Relaxed structures from a DFT study of Si on C's site at the single Shockley stacking fault (3,1) on (0001) in SiC (P63mc); 4H polytype

They can include metastable forms, forms that only their symmetry keeps from distorting, and reference structures, such as a clean host or a free molecule. Many lattices were held, and may come from another functional. Learned potentials proposed many of the starting structures, and made any amorphous part.

A periodic cell with the fault and a point defect at one site (143 C and 145 Si atoms), relaxed in r2SCAN:
288
Lattice="9.2277 -5.3276 0 0 10.6552 0 -1.538 -0.8879 30.2142" pbc="T T T"
C 4.613 -2.664 1.883
C 7.689 -2.663 1.884
C -0.001 0 1.884
C 3.075 0 1.884
C 6.151 0 1.88
C 1.537 2.664 1.884
C 4.612 2.663 1.883
C 7.688 2.663 1.884
C -0.001 5.328 1.883
C 3.075 5.327 1.88
C 6.15 5.327 1.884
C 1.538 7.991 1.884
Si 7.688 -4.439 2.504
Si 3.076 -1.777 2.505
Si 6.15 -1.774 2.504
Si 1.537 0.888 2.504
Si 4.614 0.887 2.504
Si 7.687 0.887 2.504
Si -0.001 3.553 2.505
Si 3.075 3.553 2.504
Si 6.149 3.551 2.505
Si 1.538 6.214 2.504
Si 4.611 6.215 2.504
Si -0.001 8.878 2.504
C 7.685 -4.439 4.388
C 3.075 -1.778 4.39
C 6.148 -1.773 4.388
C 1.538 0.888 4.389
C 4.615 0.886 4.388
C 7.685 0.884 4.388
C 6.148 3.55 4.39
C -0.002 3.553 4.39
C 3.075 3.554 4.388
C 1.538 6.211 4.388
C 4.608 6.214 4.388
C -0.002 8.875 4.389
Si 6.141 -3.548 5.01
Si 1.538 -0.89 5.013
Si 4.61 -0.888 5.022
Si 7.687 -0.891 5.022
Si -0.002 1.777 5.013
Si 3.082 1.779 5.01
Si 6.151 1.775 5.022
Si 1.536 4.437 5.022
Si 4.612 4.44 5.022
Si 7.685 4.437 5.013
Si -0.002 7.093 5.01
Si 3.072 7.102 5.022
C 6.131 -3.543 6.893
C 1.537 -0.89 6.902
C 4.608 -0.886 6.917
C 7.686 -0.894 6.917
C -0.003 1.776 6.902
C 3.091 1.785 6.893
C 6.154 1.776 6.917
C 1.537 4.433 6.917
C 4.615 4.442 6.917
C 7.686 4.437 6.902
C -0.003 7.082 6.893
C 3.068 7.103 6.917
Si 7.665 -4.428 7.496
Si 3.07 -1.775 7.542
Si 6.143 -1.776 7.538
Si 1.558 0.9 7.496
Si 4.616 0.891 7.539
Si 7.689 0.881 7.538
Si -0.002 3.546 7.542
Si 3.08 3.552 7.539
Si 6.153 3.553 7.542
Si 1.534 6.208 7.538
Si 4.607 6.219 7.538
Si -0.002 8.852 7.496
C 7.651 -4.419 9.361
C 3.068 -1.773 9.438
C 6.142 -1.775 9.428
C 1.574 0.909 9.361
C 4.618 0.893 9.428
C 7.69 0.879 9.428
C -0.002 3.543 9.438
C 3.082 3.553 9.428
C 6.157 3.555 9.438
C 1.534 6.207 9.428
C 4.607 6.22 9.428
C -0.002 8.835 9.361
Si -0.002 -0.001 9.803
Si 4.607 -2.661 10.067
Si 7.677 -2.665 10.059
Si 3.08 0.008 10.06
Si 6.15 -0.001 10.063
Si 1.548 2.663 10.06
Si 4.618 2.666 10.067
Si 7.694 2.653 10.059
Si -0.001 5.32 10.067
Si 3.074 5.327 10.063
Si 6.145 5.336 10.059
Si 1.531 7.981 10.059
C 4.604 -2.659 11.966
C 7.647 -2.606 11.963
Si 0 0 11.967
C 3.148 0.007 11.963
C 6.151 -0.001 11.961
C 7.66 2.597 11.964
C 1.58 2.722 11.963
C 4.623 2.669 11.965
C -0.001 5.316 11.965
C 3.075 5.327 11.961
C 6.079 5.335 11.963
C 1.567 7.925 11.963
Si 3.07 -1.773 12.591
Si 6.122 -1.748 12.593
Si 7.679 0.848 12.593
Si 4.653 0.899 12.593
Si 0 3.545 12.591
Si 3.105 3.58 12.593
Si 6.157 3.555 12.591
Si 1.547 6.175 12.593
Si 4.574 6.226 12.593
Si 7.481 -4.32 12.688
Si 1.747 1.008 12.688
Si 0 8.638 12.688
C 3.072 -1.773 14.483
C 6.141 -1.772 14.49
C 4.623 0.895 14.49
C 7.692 0.876 14.49
C 0 3.546 14.483
C 3.087 3.556 14.49
C 6.157 3.554 14.483
C 1.536 6.204 14.49
C 4.605 6.223 14.49
C 7.65 -4.417 14.555
C 1.578 0.911 14.555
C 0 8.833 14.555
Si 1.542 -0.89 15.124
Si 4.609 -0.881 15.115
Si 7.687 -0.896 15.115
Si 0 1.78 15.124
Si 6.16 1.777 15.115
Si 1.542 4.432 15.115
Si 4.619 4.446 15.115
Si 7.686 4.437 15.124
Si 3.068 7.104 15.115
Si 6.124 -3.536 15.154
Si 3.104 1.792 15.154
Si 0 7.071 15.154
C 6.137 -3.543 17.029
C 1.54 -0.888 17.012
C 4.611 -0.885 17.005
C 7.69 -0.893 17.005
C 0.001 1.777 17.012
C 3.093 1.785 17.03
C 6.157 1.778 17.005
C 1.54 4.435 17.005
C 4.619 4.443 17.005
C 7.69 4.439 17.011
C 0.001 7.086 17.029
C 3.072 7.105 17.005
Si 4.605 -2.658 17.646
Si 7.688 -2.664 17.641
Si 0.001 0 17.637
Si 3.078 0.003 17.641
Si 6.153 0 17.634
Si 1.542 2.664 17.641
Si 4.625 2.67 17.646
Si 7.693 2.661 17.641
Si 0.001 5.316 17.646
Si 3.077 5.328 17.634
Si 6.152 5.331 17.641
Si 1.537 7.989 17.641
C 4.61 -2.661 19.534
C 7.69 -2.664 19.531
C 0.001 0 19.529
C 3.077 0.001 19.531
C 6.153 0 19.527
C 1.54 2.664 19.531
C 4.62 2.667 19.534
C 7.691 2.664 19.531
C 0.001 5.322 19.534
C 3.077 5.328 19.527
C 6.153 5.328 19.531
C 1.539 7.991 19.531
Si 6.151 -3.551 20.157
Si 1.539 -0.888 20.157
Si 4.614 -0.886 20.159
Si 7.69 -0.889 20.159
Si 0.001 1.776 20.157
Si 3.079 1.777 20.157
Si 6.155 1.776 20.159
Si 1.54 4.438 20.158
Si 4.616 4.442 20.158
Si 7.691 4.44 20.157
Si 0.001 7.102 20.157
Si 3.075 7.103 20.159
C 6.152 -3.552 22.047
C 1.538 -0.888 22.047
C 4.614 -0.887 22.048
C 7.689 -0.888 22.048
C 0 1.776 22.047
C 3.077 1.776 22.047
C 6.153 1.775 22.048
C 1.539 4.439 22.048
C 4.614 4.44 22.048
C 7.69 4.44 22.047
C 0 7.103 22.047
C 3.076 7.103 22.048
Si 4.614 -2.664 22.669
Si 7.69 -2.664 22.669
Si 0 0 22.669
Si 3.076 0 22.669
Si 6.152 0 22.671
Si 1.539 2.663 22.669
Si 4.615 2.664 22.669
Si 7.69 2.664 22.669
Si 0 5.327 22.669
Si 3.076 5.328 22.671
Si 6.152 5.328 22.669
Si 1.538 7.991 22.669
C 4.614 -2.664 24.553
C 7.69 -2.664 24.554
C 0 0 24.554
C 3.076 0 24.554
C 6.152 0 24.554
C 1.538 2.664 24.554
C 4.614 2.664 24.553
C 7.69 2.664 24.554
C 0 5.327 24.553
C 3.076 5.327 24.554
C 6.152 5.328 24.554
C 1.538 7.991 24.554
Si 7.69 -4.44 25.182
Si 3.076 -1.776 25.182
Si 6.152 -1.776 25.182
Si 1.538 0.888 25.182
Si 4.614 0.888 25.182
Si 7.69 0.888 25.182
Si 0 3.552 25.182
Si 3.076 3.552 25.182
Si 6.152 3.552 25.182
Si 1.538 6.215 25.182
Si 4.614 6.216 25.182
Si 0 8.879 25.182
C 7.69 -4.44 27.073
C 3.076 -1.776 27.073
C 6.152 -1.776 27.073
C 1.538 0.888 27.073
C 4.614 0.888 27.073
C 7.69 0.888 27.073
C 0 3.552 27.073
C 3.076 3.552 27.073
C 6.152 3.552 27.073
C 1.538 6.216 27.073
C 4.614 6.216 27.073
C 0 8.879 27.073
Si 4.614 -2.664 27.694
Si 7.69 -2.664 27.694
Si 0 0 27.694
Si 3.076 0 27.694
Si 6.152 0 27.694
Si 1.538 2.664 27.694
Si 4.614 2.664 27.694
Si 7.69 2.664 27.694
Si 0 5.328 27.694
Si 3.076 5.328 27.694
Si 6.152 5.328 27.694
Si 1.538 7.992 27.694
C 4.614 -2.664 29.578
C 7.69 -2.663 29.579
C 0 0 29.579
C 3.076 0 29.578
C 6.152 0.001 29.578
C 1.538 2.664 29.578
C 4.614 2.664 29.579
C 7.69 2.664 29.579
C 0 5.328 29.578
C 3.076 5.328 29.578
C 6.152 5.328 29.579
C 1.538 7.992 29.579
Si 3.076 -3.552 30.207
Si 6.152 -3.551 30.207
Si -1.538 -0.888 30.208
Si 1.538 -0.888 30.207
Si 4.614 -0.888 30.206
Si 0 1.776 30.207
Si 3.076 1.776 30.207
Si 6.151 1.776 30.207
Si -1.538 4.44 30.207
Si 1.538 4.44 30.205
Si 4.613 4.44 30.207
Si 0 7.104 30.207

A periodic cell with the fault and a point defect at one site (143 C and 145 Si atoms), relaxed in r2SCAN:
288
Lattice="9.2277 -5.3276 0 0 10.6552 0 -1.538 -0.8879 30.2142" pbc="T T T"
Si 7.693 -2.664 0.013
Si 6.193 -0.005 0.003
Si 9.214 0.038 0.003
Si 7.667 2.634 0.003
Si 4.614 2.664 0.013
Si 6.114 5.323 0.003
Si 3.093 5.366 0.003
Si 1.539 7.994 0.013
Si 4.64 7.961 0.003
Si 3.283 -0.118 0.089
Si 1.54 2.903 0.089
Si 9.024 5.21 0.089
C 4.623 -2.669 1.904
C 7.698 -2.666 1.911
C 6.163 -0.002 1.904
C 4.61 2.662 1.911
C 7.685 2.658 1.904
C 0 5.339 1.904
C 3.08 5.339 1.904
C 6.145 5.326 1.904
C 1.54 8 1.911
C -0.038 -0.022 1.961
C 3.118 -0.021 1.962
C 1.54 2.711 1.962
Si 6.157 -1.777 2.531
Si 1.54 0.889 2.509
Si 7.692 0.889 2.536
Si 6.151 3.551 2.531
Si 1.54 6.221 2.531
Si 4.616 6.217 2.536
Si 7.673 -4.439 2.554
Si 3.088 -1.79 2.554
Si 4.635 0.888 2.554
Si -0.006 3.57 2.554
Si 3.087 3.57 2.554
Si -0.008 8.865 2.554
C 7.683 -4.435 4.433
C 3.079 -1.784 4.434
C 6.153 -1.774 4.42
C 1.54 0.889 4.409
C 4.625 0.893 4.434
C 7.692 0.889 4.424
C -0.005 3.559 4.434
C 3.085 3.559 4.434
C 6.155 3.554 4.42
C 1.54 6.216 4.42
C 4.616 6.217 4.424
C 0.001 8.872 4.433
Si 1.54 -0.887 5.049
Si 0.001 1.777 5.049
Si 3.079 1.777 5.049
Si 6.15 -3.547 5.058
Si 4.617 -0.887 5.054
Si 7.687 -0.885 5.058
Si 6.158 1.78 5.058
Si 1.54 4.442 5.054
Si 4.621 4.443 5.058
Si 7.691 4.44 5.054
Si 0.003 7.099 5.058
Si 3.077 7.099 5.058
C 6.151 -3.549 6.948
C 1.539 -0.887 6.942
C 4.615 -0.887 6.945
C 7.688 -0.886 6.948
C 0.001 1.776 6.942
C 3.076 1.776 6.942
C 6.155 1.779 6.948
C 1.539 4.441 6.945
C 4.618 4.441 6.947
C 7.691 4.44 6.945
C 0.002 7.101 6.948
C 3.076 7.101 6.948
Si 7.691 -4.438 7.565
Si 3.076 -1.776 7.565
Si 6.151 -1.774 7.569
Si 1.539 0.889 7.564
Si 4.615 0.889 7.565
Si 7.691 0.889 7.569
Si 0 3.552 7.565
Si 3.078 3.552 7.565
Si 6.154 3.553 7.569
Si 1.539 6.215 7.569
Si 4.615 6.216 7.569
Si 0.002 8.88 7.565
C 1.539 0.889 9.449
C 7.69 -4.439 9.45
C 3.076 -1.775 9.45
C 6.152 -1.775 9.453
C 4.614 0.889 9.45
C 7.69 0.888 9.453
C 0 3.552 9.45
C 3.077 3.552 9.45
C 6.153 3.553 9.453
C 1.539 6.215 9.453
C 4.614 6.216 9.453
C 0.001 8.88 9.45
Si 4.614 -2.663 10.08
Si 7.69 -2.663 10.08
Si 0.001 0.001 10.078
Si 3.076 0.001 10.078
Si 6.152 0.001 10.08
Si 1.539 2.664 10.078
Si 4.615 2.664 10.079
Si 7.691 2.664 10.08
Si 0 5.328 10.08
Si 3.077 5.328 10.08
Si 6.153 5.329 10.08
Si 1.539 7.992 10.08
C 4.614 -2.663 11.971
C 7.69 -2.663 11.97
C 0 0.001 11.97
C 3.076 0 11.97
C 6.152 0.001 11.971
C 1.538 2.664 11.97
C 4.614 2.664 11.97
C 7.691 2.664 11.971
C 0 5.328 11.971
C 3.076 5.328 11.971
C 6.152 5.328 11.971
C 1.538 7.992 11.97
Si 7.69 -4.439 12.592
Si 3.076 -1.775 12.592
Si 6.152 -1.775 12.592
Si 1.538 0.888 12.591
Si 4.614 0.888 12.592
Si 7.69 0.888 12.592
Si 0 3.552 12.592
Si 3.076 3.552 12.592
Si 6.152 3.552 12.592
Si 1.538 6.216 12.592
Si 4.614 6.216 12.592
Si 0 8.88 12.592
C 7.69 -4.439 14.477
C 3.076 -1.775 14.477
C 6.152 -1.775 14.477
C 1.538 0.888 14.477
C 4.614 0.888 14.477
C 7.69 0.888 14.478
C 0 3.552 14.477
C 3.076 3.552 14.477
C 6.152 3.552 14.477
C 1.538 6.216 14.477
C 4.614 6.216 14.478
C 0 8.88 14.477
Si 6.152 -3.551 15.1
Si 1.538 -0.888 15.1
Si 4.614 -0.888 15.1
Si 7.69 -0.888 15.1
Si 0 1.776 15.1
Si 3.076 1.776 15.1
Si 6.152 1.776 15.1
Si 1.538 4.44 15.1
Si 4.614 4.44 15.1
Si 7.69 4.44 15.1
Si 0 7.104 15.1
Si 3.076 7.104 15.1
C 6.151 -3.552 16.985
C 1.537 -0.888 16.986
C 4.613 -0.888 16.985
C 7.689 -0.888 16.985
C -0.001 1.776 16.986
C 3.075 1.776 16.985
C 6.151 1.776 16.985
C 1.537 4.44 16.985
C 4.613 4.44 16.985
C 7.689 4.44 16.986
C -0.001 7.104 16.985
C 3.075 7.103 16.985
Si 4.613 -2.664 17.613
Si 7.689 -2.664 17.613
Si -0.001 0 17.614
Si 3.075 0 17.613
Si 6.151 0 17.613
Si 1.537 2.664 17.613
Si 4.613 2.663 17.612
Si 7.689 2.664 17.613
Si -0.001 5.328 17.613
Si 3.075 5.327 17.613
Si 6.151 5.327 17.613
Si 1.537 7.991 17.613
C 4.613 -2.665 19.502
C 7.688 -2.664 19.504
C -0.001 -0.001 19.503
C 3.075 -0.001 19.504
C 6.15 0 19.502
C 1.537 2.664 19.504
C 4.612 2.663 19.502
C 7.688 2.663 19.504
C -0.001 5.328 19.502
C 3.075 5.327 19.502
C 6.15 5.327 19.504
C 1.537 7.99 19.504
Si 6.15 -3.552 20.131
Si 1.537 -0.889 20.13
Si 4.614 -0.89 20.129
Si 7.688 -0.886 20.129
Si -0.002 1.776 20.13
Si 3.075 1.775 20.13
Si 6.148 1.774 20.129
Si 1.536 4.441 20.129
Si 4.611 4.438 20.129
Si 7.688 4.439 20.13
Si -0.002 7.103 20.131
Si 3.076 7.102 20.13
C 6.151 -3.553 22.021
C 1.538 -0.889 22.02
C 4.616 -0.891 22.019
C 7.689 -0.884 22.019
C -0.001 1.777 22.02
C 3.074 1.775 22.021
C 6.147 1.773 22.019
C 1.536 4.444 22.019
C 4.609 4.436 22.019
C 7.687 4.438 22.021
C -0.001 7.103 22.021
C 3.079 7.101 22.019
Si 4.614 -2.665 22.647
Si 7.689 -2.658 22.638
Si -0.001 0 22.641
Si 3.08 -0.004 22.638
Si 6.151 0 22.646
Si 1.537 2.67 22.638
Si 4.611 2.662 22.647
Si 7.683 2.66 22.638
Si -0.001 5.329 22.647
Si 3.075 5.327 22.646
Si 6.145 5.324 22.638
Si 1.542 7.988 22.638
C 4.614 -2.664 24.535
C 7.688 -2.652 24.519
C 0 0 24.531
C 3.087 -0.005 24.519
C 6.152 0 24.534
C 1.539 2.676 24.519
C 4.613 2.663 24.535
C 7.68 2.656 24.519
C 0 5.328 24.535
C 3.076 5.328 24.534
C 6.14 5.323 24.519
C 1.548 7.984 24.519
Si 7.664 -4.425 25.125
Si 1.563 0.903 25.125
Si 0 8.85 25.125
Si 3.076 -1.776 25.163
Si 6.15 -1.774 25.166
Si 4.617 0.888 25.166
Si 7.689 0.885 25.166
Si 0 3.553 25.163
Si 3.078 3.554 25.166
Si 6.151 3.551 25.163
Si 1.539 6.213 25.166
Si 4.611 6.216 25.166
C 7.651 -4.416 26.998
C 1.578 0.911 26.999
C 0.001 8.834 26.998
C 3.077 -1.776 27.063
C 6.15 -1.773 27.062
C 4.618 0.889 27.062
C 7.689 0.885 27.062
C 0.001 3.553 27.063
C 3.079 3.555 27.062
C 6.152 3.552 27.064
C 1.54 6.212 27.062
C 4.611 6.217 27.062
Si 0.001 0 27.414
Si 4.617 -2.665 27.693
Si 7.688 -2.657 27.687
Si 3.083 -0.001 27.687
Si 6.153 0 27.69
Si 1.541 2.671 27.687
Si 4.613 2.663 27.693
Si 7.686 2.659 27.687
Si 0.001 5.331 27.693
Si 3.077 5.328 27.69
Si 6.146 5.327 27.687
Si 1.543 7.987 27.687
C 4.622 -2.667 29.587
C 7.655 -2.599 29.585
Si 0.002 0.001 29.562
C 3.15 0 29.585
C 6.153 0.001 29.578
C 7.654 2.602 29.585
C 1.576 2.728 29.585
C 4.609 2.661 29.587
C 0.002 5.336 29.587
C 3.078 5.329 29.578
C 6.08 5.328 29.585
C 1.576 7.93 29.585

A periodic cell with the fault and a point defect at one site (143 C and 145 Si atoms), relaxed in r2SCAN:
288
Lattice="9.2277 -5.3276 0 0 10.6552 0 -1.538 -0.8879 30.2142" pbc="T T T"
C 4.605 -2.658 1.895
C 7.647 -2.604 1.893
Si 0.001 0.001 1.896
C 3.15 0.008 1.893
C 6.153 0.001 1.891
C 7.661 2.597 1.893
C 1.582 2.724 1.893
C 4.624 2.67 1.895
C 0.001 5.317 1.895
C 3.077 5.329 1.891
C 6.08 5.335 1.893
C 1.569 7.925 1.893
Si 3.072 -1.772 2.521
Si 6.123 -1.746 2.522
Si 7.68 0.848 2.522
Si 4.655 0.9 2.522
Si 0.001 3.546 2.52
Si 3.106 3.581 2.522
Si 6.158 3.555 2.52
Si 1.549 6.176 2.522
Si 4.575 6.227 2.522
Si 7.481 -4.318 2.616
Si 1.748 1.009 2.615
Si 0.001 8.639 2.615
C 3.073 -1.773 4.413
C 6.142 -1.771 4.418
C 4.624 0.896 4.418
C 7.693 0.877 4.418
C 0.001 3.548 4.412
C 3.088 3.557 4.418
C 6.157 3.554 4.413
C 1.537 6.205 4.418
C 4.606 6.223 4.418
C 7.651 -4.417 4.482
C 1.578 0.912 4.481
C 0.001 8.834 4.481
Si 4.611 -0.88 5.05
Si 7.686 -0.895 5.05
Si 6.161 1.776 5.05
Si 1.543 4.433 5.05
Si 4.619 4.448 5.05
Si 3.068 7.104 5.05
Si 6.125 -3.535 5.088
Si 1.543 -0.889 5.056
Si 0.001 1.781 5.056
Si 3.105 1.793 5.087
Si 7.686 4.438 5.056
Si 0.001 7.072 5.087
C 1.538 -0.888 6.948
C 4.611 -0.883 6.945
C 7.687 -0.893 6.945
C 0 1.776 6.948
C 6.158 1.777 6.945
C 1.54 4.435 6.945
C 4.617 4.445 6.945
C 7.69 4.44 6.948
C 3.071 7.104 6.945
C 6.137 -3.543 6.968
C 3.091 1.785 6.968
C 0 7.086 6.968
Si 7.686 -4.437 7.569
Si 3.074 -1.775 7.569
Si 6.146 -1.771 7.576
Si 1.542 0.89 7.569
Si 4.621 0.891 7.576
Si 7.689 0.881 7.576
Si 0 3.55 7.569
Si 3.082 3.557 7.576
Si 6.154 3.553 7.569
Si 1.54 6.209 7.576
Si 4.607 6.218 7.576
Si 0 8.875 7.569
C 7.689 -4.439 9.455
C 3.076 -1.776 9.455
C 6.151 -1.772 9.46
C 1.539 0.889 9.455
C 4.617 0.888 9.46
C 7.688 0.886 9.46
C 0 3.552 9.455
C 3.077 3.555 9.46
C 6.152 3.552 9.455
C 1.54 6.213 9.46
C 4.611 6.215 9.46
C 0 8.879 9.455
Si 4.613 -2.663 10.086
Si 7.689 -2.663 10.084
Si 0 0 10.082
Si 3.077 0.001 10.084
Si 6.152 0 10.091
Si 1.539 2.665 10.084
Si 4.615 2.665 10.086
Si 7.69 2.663 10.084
Si 0 5.327 10.086
Si 3.076 5.328 10.091
Si 6.151 5.328 10.084
Si 1.538 7.991 10.084
C 4.614 -2.663 11.977
C 7.69 -2.663 11.975
C 0 0 11.974
C 3.076 0 11.975
C 6.152 0 11.98
C 1.538 2.664 11.975
C 4.614 2.664 11.976
C 7.69 2.664 11.975
C 0 5.327 11.977
C 3.076 5.328 11.98
C 6.152 5.328 11.975
C 1.538 7.991 11.975
Si 7.69 -4.44 12.597
Si 3.076 -1.775 12.597
Si 6.152 -1.776 12.599
Si 1.538 0.888 12.597
Si 4.614 0.888 12.599
Si 7.69 0.888 12.599
Si 0 3.552 12.597
Si 3.076 3.552 12.598
Si 6.152 3.552 12.597
Si 1.538 6.216 12.599
Si 4.614 6.216 12.599
Si 0 8.88 12.596
C 7.69 -4.439 14.482
C 3.076 -1.776 14.483
C 6.152 -1.776 14.483
C 1.538 0.888 14.482
C 4.614 0.889 14.483
C 7.69 0.888 14.484
C 0 3.552 14.483
C 3.076 3.552 14.483
C 6.152 3.552 14.483
C 1.538 6.216 14.483
C 4.614 6.216 14.484
C 0 8.88 14.482
Si 6.152 -3.552 15.106
Si 1.538 -0.887 15.106
Si 4.614 -0.888 15.106
Si 7.69 -0.888 15.106
Si 0 1.776 15.106
Si 3.076 1.776 15.106
Si 6.152 1.777 15.106
Si 1.538 4.44 15.106
Si 4.614 4.44 15.106
Si 7.69 4.44 15.106
Si 0 7.104 15.106
Si 3.076 7.104 15.106
C 6.152 -3.551 16.991
C 1.538 -0.887 16.991
C 4.614 -0.888 16.991
C 7.69 -0.888 16.991
C 0 1.776 16.991
C 3.076 1.776 16.991
C 6.152 1.777 16.991
C 1.538 4.44 16.991
C 4.614 4.44 16.991
C 7.69 4.44 16.991
C 0 7.104 16.991
C 3.076 7.104 16.991
Si 4.614 -2.664 17.619
Si 7.69 -2.664 17.619
Si 0 0 17.619
Si 3.076 0.001 17.619
Si 6.152 0.001 17.619
Si 1.538 2.664 17.619
Si 4.614 2.664 17.619
Si 7.69 2.664 17.619
Si 0 5.328 17.619
Si 3.076 5.328 17.619
Si 6.152 5.328 17.619
Si 1.538 7.992 17.619
C 4.613 -2.664 19.508
C 7.689 -2.664 19.509
C 0 0 19.509
C 3.075 0 19.508
C 6.151 0 19.508
C 1.537 2.664 19.508
C 4.613 2.664 19.509
C 7.689 2.664 19.509
C -0.001 5.328 19.508
C 3.075 5.328 19.508
C 6.151 5.328 19.509
C 1.537 7.991 19.508
Si 6.151 -3.551 20.136
Si 1.538 -0.888 20.136
Si 4.613 -0.888 20.135
Si 7.689 -0.888 20.135
Si 0 1.776 20.136
Si 3.075 1.776 20.135
Si 6.151 1.776 20.136
Si 1.537 4.44 20.135
Si 4.613 4.44 20.136
Si 7.689 4.44 20.136
Si 0 7.103 20.136
Si 3.075 7.103 20.135
C 6.151 -3.551 22.026
C 1.538 -0.888 22.026
C 4.613 -0.888 22.023
C 7.689 -0.888 22.025
C -0.001 1.777 22.026
C 3.075 1.776 22.025
C 6.15 1.775 22.026
C 1.537 4.44 22.023
C 4.612 4.439 22.026
C 7.689 4.44 22.026
C 0 7.103 22.026
C 3.075 7.103 22.026
Si 4.613 -2.662 22.647
Si 7.689 -2.663 22.648
Si 0 0 22.647
Si 3.077 0 22.647
Si 6.15 -0.001 22.647
Si 1.538 2.666 22.647
Si 4.612 2.663 22.648
Si 7.689 2.663 22.647
Si 0.001 5.326 22.647
Si 3.074 5.327 22.647
Si 6.15 5.328 22.647
Si 1.538 7.991 22.648
C 4.612 -2.66 24.531
C 7.69 -2.662 24.533
C 0.002 0.002 24.531
C 3.08 0 24.531
C 6.149 -0.003 24.531
C 1.539 2.668 24.531
C 4.612 2.663 24.533
C 7.69 2.661 24.531
C 0.002 5.325 24.531
C 3.072 5.327 24.531
C 6.149 5.329 24.532
C 1.539 7.991 24.533
Si 7.69 -4.437 25.157
Si 3.075 -1.774 25.165
Si 6.151 -1.777 25.166
Si 1.546 0.893 25.154
Si 4.616 0.888 25.165
Si 7.69 0.879 25.154
Si 0.001 3.55 25.165
Si 3.077 3.554 25.165
Si 6.149 3.551 25.157
Si 1.536 6.216 25.165
Si 4.605 6.221 25.154
Si 0.002 8.879 25.157
C 7.691 -4.437 27.046
C 1.556 0.899 27.036
C 7.691 0.868 27.036
C 6.151 3.552 27.046
C 4.597 6.226 27.036
C 0.002 8.88 27.046
C 3.073 -1.771 27.061
C 6.151 -1.78 27.061
C 4.62 0.89 27.061
C 0.002 3.548 27.061
C 3.08 3.556 27.061
C 1.534 6.217 27.061
Si 0.024 0.014 27.64
Si 7.691 2.639 27.64
Si 6.13 5.341 27.64
Si 4.609 -2.662 27.682
Si 7.691 -2.668 27.686
Si 3.081 0.005 27.682
Si 6.155 -0.005 27.682
Si 1.545 2.666 27.682
Si 4.619 2.667 27.685
Si -0.001 5.322 27.682
Si 3.072 5.333 27.682
Si 1.535 7.995 27.686
C 0.038 0.023 29.505
C 7.691 2.621 29.505
C 6.116 5.35 29.505
C 4.607 -2.661 29.572
C 7.691 -2.67 29.582
C 3.083 0.007 29.572
C 6.155 -0.007 29.572
C 1.547 2.667 29.572
C 4.622 2.668 29.581
C -0.001 5.321 29.572
C 3.072 5.334 29.572
C 1.533 7.996 29.582
Si 7.691 4.44 29.947
Si 6.142 -3.551 30.203
Si 3.072 -3.548 30.21
Si 1.545 -0.878 30.203
Si 4.615 -0.887 30.207
Si 0.012 1.777 30.203
Si 3.083 1.78 30.21
Si 6.159 1.767 30.203
Si -1.537 4.434 30.21
Si 1.539 4.44 30.207
Si 4.61 4.45 30.203
Si -0.004 7.095 30.203
